Relaxed structures from a DFT study of an adlayer of atomic Si on Ni/Si-terminated NiSi(010) (axes b < a < c)

They can include metastable forms and reference structures, such as a clean host or a free molecule. Learned potentials proposed many of the starting structures, and made any amorphous part.

A slab (Ni40Si60), relaxed in rev-vdW-DF2 with the first 32 atoms held:
100
Lattice="11.2008 0 0 -5.6004 10.3126 0 0 0 22.5" pbc="T T F"
Ni 1.742 0.04 6
Ni 7.342 0.04 6
Si -0.473 0.931 6
Si 5.128 0.931 6
Ni 1.058 2.618 6
Ni 6.659 2.618 6
Si 3.273 3.509 6
Si 8.873 3.509 6
Ni 1.742 5.196 6
Ni 7.343 5.196 6
Si -0.473 6.087 6
Si 5.128 6.087 6
Ni 1.058 7.774 6
Ni 6.659 7.774 6
Si -2.328 8.666 6
Si 3.273 8.666 6
Si 2.328 1.647 7.682
Si 7.928 1.647 7.682
Ni -1.058 2.538 7.682
Ni 4.542 2.538 7.682
Si 0.473 4.225 7.682
Si 6.073 4.225 7.682
Ni -1.742 5.117 7.682
Ni 3.858 5.117 7.682
Si -3.273 6.803 7.682
Si 2.328 6.803 7.682
Ni -1.058 7.695 7.682
Ni 4.542 7.695 7.682
Si 0.473 9.382 7.682
Si 6.073 9.382 7.682
Ni -1.742 10.273 7.682
Ni 3.858 10.273 7.682
Si -0.457 0.929 9.324
Si 5.129 0.948 9.35
Si 3.262 3.511 9.337
Si 8.867 3.526 9.338
Si -0.45 6.098 9.326
Si 5.137 6.088 9.339
Si -2.339 8.664 9.341
Si 3.255 8.665 9.33
Ni 1.734 0.057 9.374
Ni 7.328 0.051 9.373
Ni 1.07 2.628 9.368
Ni 6.665 2.648 9.41
Ni 1.743 5.207 9.377
Ni 7.343 5.218 9.359
Ni 1.065 7.794 9.365
Ni 6.666 7.78 9.378
Si 8 1.652 11.013
Ni -1.031 2.512 10.985
Ni 4.539 2.565 11.037
Si 0.443 4.219 11.028
Ni -1.735 5.136 11
Ni 3.858 5.097 11.014
Si 2.377 6.819 11.039
Ni -1.041 7.683 11.023
Ni 4.545 7.691 11.008
Si 0.405 9.384 11.043
Si 6.018 9.381 11.003
Ni -1.776 10.268 11.008
Ni 3.842 10.259 11.011
Si 2.349 1.672 11.073
Si 6.051 4.319 11.071
Si -3.24 6.815 11.076
Ni 6.734 2.681 12.537
Ni 1.624 0.057 12.617
Ni 7.249 0.052 12.62
Si 5.105 1.014 12.645
Si 8.89 3.618 12.625
Ni 1.757 5.168 12.589
Si -0.408 6.104 12.628
Si 10.638 0.92 12.727
Ni 1.038 2.618 12.714
Si 5.073 6.188 12.682
Ni 1.187 7.793 12.71
Ni 6.706 7.842 12.65
Si -2.321 8.73 12.695
Si 3.323 8.727 12.706
Si 3.342 3.529 12.761
Ni 7.295 5.276 12.799
Si 7.192 1.392 14.531
Si -0.87 3.271 14.548
Si 1.821 1.354 14.602
Si 6.524 3.756 14.585
Si 1.785 6.436 14.569
Si 1.11 9.144 14.649
Si -4.657 9.334 14.641
Si 1.433 3.888 14.695
Si 4.148 0.903 14.807
Si 6.8 6.767 14.753
Si 9.533 1.086 14.904
Si 4.338 6.206 14.937
Si -1.448 8.735 14.941
Si 4.259 8.726 14.908
Si -2.711 5.033 14.969
Si -0.672 6.418 14.966
Si 4.145 3.779 15.079
Si 5.497 2.099 16.363
Si -3.372 8.319 16.406
Si 2.798 9.787 16.43

A slab (Ni40Si60), relaxed in rev-vdW-DF2 with the first 32 atoms held:
100
Lattice="11.2008 0 0 -5.6004 10.3126 0 0 0 22.5" pbc="T T F"
Ni 1.742 0.04 6
Ni 7.342 0.04 6
Si -0.473 0.931 6
Si 5.128 0.931 6
Ni 1.058 2.618 6
Ni 6.659 2.618 6
Si 3.273 3.509 6
Si 8.873 3.509 6
Ni 1.742 5.196 6
Ni 7.343 5.196 6
Si -0.473 6.087 6
Si 5.128 6.087 6
Ni 1.058 7.774 6
Ni 6.659 7.774 6
Si -2.328 8.666 6
Si 3.273 8.666 6
Si 2.328 1.647 7.682
Si 7.928 1.647 7.682
Ni -1.058 2.538 7.682
Ni 4.542 2.538 7.682
Si 0.473 4.225 7.682
Si 6.073 4.225 7.682
Ni -1.742 5.117 7.682
Ni 3.858 5.117 7.682
Si -3.273 6.803 7.682
Si 2.328 6.803 7.682
Ni -1.058 7.695 7.682
Ni 4.542 7.695 7.682
Si 0.473 9.382 7.682
Si 6.073 9.382 7.682
Ni -1.742 10.273 7.682
Ni 3.858 10.273 7.682
Si -0.439 0.924 9.312
Si 5.161 0.924 9.312
Si 3.218 3.522 9.288
Si 8.818 3.522 9.288
Si -0.439 6.096 9.318
Si 5.161 6.097 9.318
Si -2.337 8.666 9.342
Si 3.264 8.666 9.342
Ni 7.343 0.05 9.426
Ni 1.743 0.05 9.425
Ni 1.048 2.637 9.359
Ni 6.649 2.637 9.358
Ni 1.73 5.223 9.4
Ni 7.33 5.223 9.4
Ni 1.072 7.785 9.367
Ni 6.673 7.786 9.367
Ni -1.084 2.546 10.904
Ni 4.516 2.546 10.904
Ni -1.731 5.113 10.949
Ni 3.87 5.113 10.948
Ni -1.053 7.666 11.01
Ni 4.549 7.667 11.011
Ni -1.716 10.287 10.985
Ni 3.886 10.287 10.985
Si 2.322 1.725 11.073
Si 7.924 1.726 11.071
Si 0.481 4.124 11.086
Si 6.082 4.123 11.086
Si -3.274 6.83 11.104
Si 2.327 6.829 11.103
Si 0.44 9.312 11.054
Si 6.042 9.314 11.056
Ni 1.726 0.049 12.544
Ni 7.327 0.047 12.538
Si -0.404 1.141 12.596
Si 5.199 1.138 12.592
Si -0.441 6.133 12.632
Si 5.16 6.134 12.633
Si 3.457 3.576 12.673
Si 9.058 3.575 12.674
Ni 1.705 5.147 12.653
Ni 7.306 5.147 12.653
Si -2.265 8.707 12.679
Si 3.336 8.707 12.679
Ni 1.179 7.783 12.899
Ni 6.779 7.785 12.899
Ni 7.074 2.495 13.148
Ni 1.473 2.497 13.151
Si 3.204 0.901 14.207
Si 8.805 0.898 14.2
Si -2.32 5.849 14.278
Si 3.28 5.851 14.278
Si -4.736 9.574 14.528
Si 0.864 9.574 14.521
Si 0.969 4.274 14.666
Si 6.569 4.27 14.662
Si -0.027 7.057 14.935
Si 5.573 7.057 14.934
Si -1.476 9.061 14.926
Si 4.124 9.061 14.926
Si 0.113 1.698 15
Si 5.707 1.695 14.994
Si -1.374 3.779 14.954
Si 4.226 3.78 14.952
Si -3.389 7.696 15.386
Si 2.211 7.698 15.385
Si 2.287 2.543 15.793
Si 7.887 2.539 15.789

A slab (Ni40Si64), relaxed in rev-vdW-DF2 with the first 32 atoms held:
104
Lattice="11.2008 0 0 -5.6004 10.3126 0 0 0 22.5" pbc="T T F"
Ni 1.742 0.04 6
Ni 7.342 0.04 6
Si -0.473 0.931 6
Si 5.128 0.931 6
Ni 1.058 2.618 6
Ni 6.659 2.618 6
Si 3.273 3.509 6
Si 8.873 3.509 6
Ni 1.742 5.196 6
Ni 7.343 5.196 6
Si -0.473 6.087 6
Si 5.128 6.087 6
Ni 1.058 7.774 6
Ni 6.659 7.774 6
Si -2.328 8.666 6
Si 3.273 8.666 6
Si 2.328 1.647 7.682
Si 7.928 1.647 7.682
Ni -1.058 2.538 7.682
Ni 4.542 2.538 7.682
Si 0.473 4.225 7.682
Si 6.073 4.225 7.682
Ni -1.742 5.117 7.682
Ni 3.858 5.117 7.682
Si -3.273 6.803 7.682
Si 2.328 6.803 7.682
Ni -1.058 7.695 7.682
Ni 4.542 7.695 7.682
Si 0.473 9.382 7.682
Si 6.073 9.382 7.682
Ni -1.742 10.273 7.682
Ni 3.858 10.273 7.682
Ni 1.746 0.048 9.339
Ni 7.346 0.048 9.339
Si -0.453 0.956 9.32
Si 5.148 0.956 9.32
Si -2.344 8.644 9.332
Si 3.256 8.644 9.332
Ni 1.076 2.663 9.388
Ni 6.677 2.663 9.387
Si 3.28 3.55 9.352
Si 8.881 3.55 9.352
Ni 1.739 5.212 9.378
Ni 7.34 5.212 9.378
Si -0.492 6.074 9.373
Si 5.108 6.074 9.373
Ni 1.05 7.764 9.38
Ni 6.65 7.764 9.38
Si 0.372 9.425 10.95
Si 5.972 9.425 10.95
Si 2.399 1.654 10.993
Si 7.999 1.654 10.993
Ni -1.02 2.572 10.994
Ni 4.581 2.572 10.994
Si -3.236 6.787 11.045
Si 2.364 6.787 11.045
Ni -1.068 7.669 11.037
Ni 4.532 7.669 11.037
Ni -1.782 10.259 10.969
Ni 3.818 10.259 10.968
Si 0.494 4.295 11.115
Si 6.095 4.295 11.115
Ni -1.717 5.108 11.145
Ni 3.884 5.108 11.145
Ni 1.036 7.874 12.538
Ni 6.637 7.874 12.537
Ni 1.558 0.066 12.616
Ni 7.159 0.066 12.616
Ni 1.123 2.574 12.573
Ni 6.724 2.574 12.573
Si -2.393 8.735 12.631
Si 3.207 8.735 12.631
Si 4.994 1.014 12.66
Si 10.594 1.014 12.66
Si 3.303 3.478 12.722
Si 8.903 3.478 12.722
Ni 1.774 5.252 12.813
Ni 7.375 5.252 12.811
Si -0.437 6.149 12.784
Si 5.164 6.149 12.784
Si 0.776 3.838 14.406
Si 6.378 3.839 14.406
Si 1.753 7.077 14.498
Si 7.352 7.077 14.498
Si -4.965 9.314 14.469
Si 0.635 9.315 14.469
Si 1.594 1.412 14.59
Si 7.194 1.412 14.59
Si 3.942 0.823 14.827
Si 9.542 0.822 14.826
Si -1.685 8.607 14.917
Si 3.916 8.605 14.917
Si -1.437 3.361 15.004
Si 4.165 3.363 15.003
Si -0.88 6.33 15.131
Si 4.721 6.328 15.13
Si 2.528 5.03 15.474
Si 8.131 5.031 15.475
Si -0.105 1.757 16.388
Si 5.495 1.759 16.389
Si -3.641 8.738 16.417
Si 1.959 8.737 16.417
Si 0.978 6.434 16.743
Si 6.578 6.434 16.743
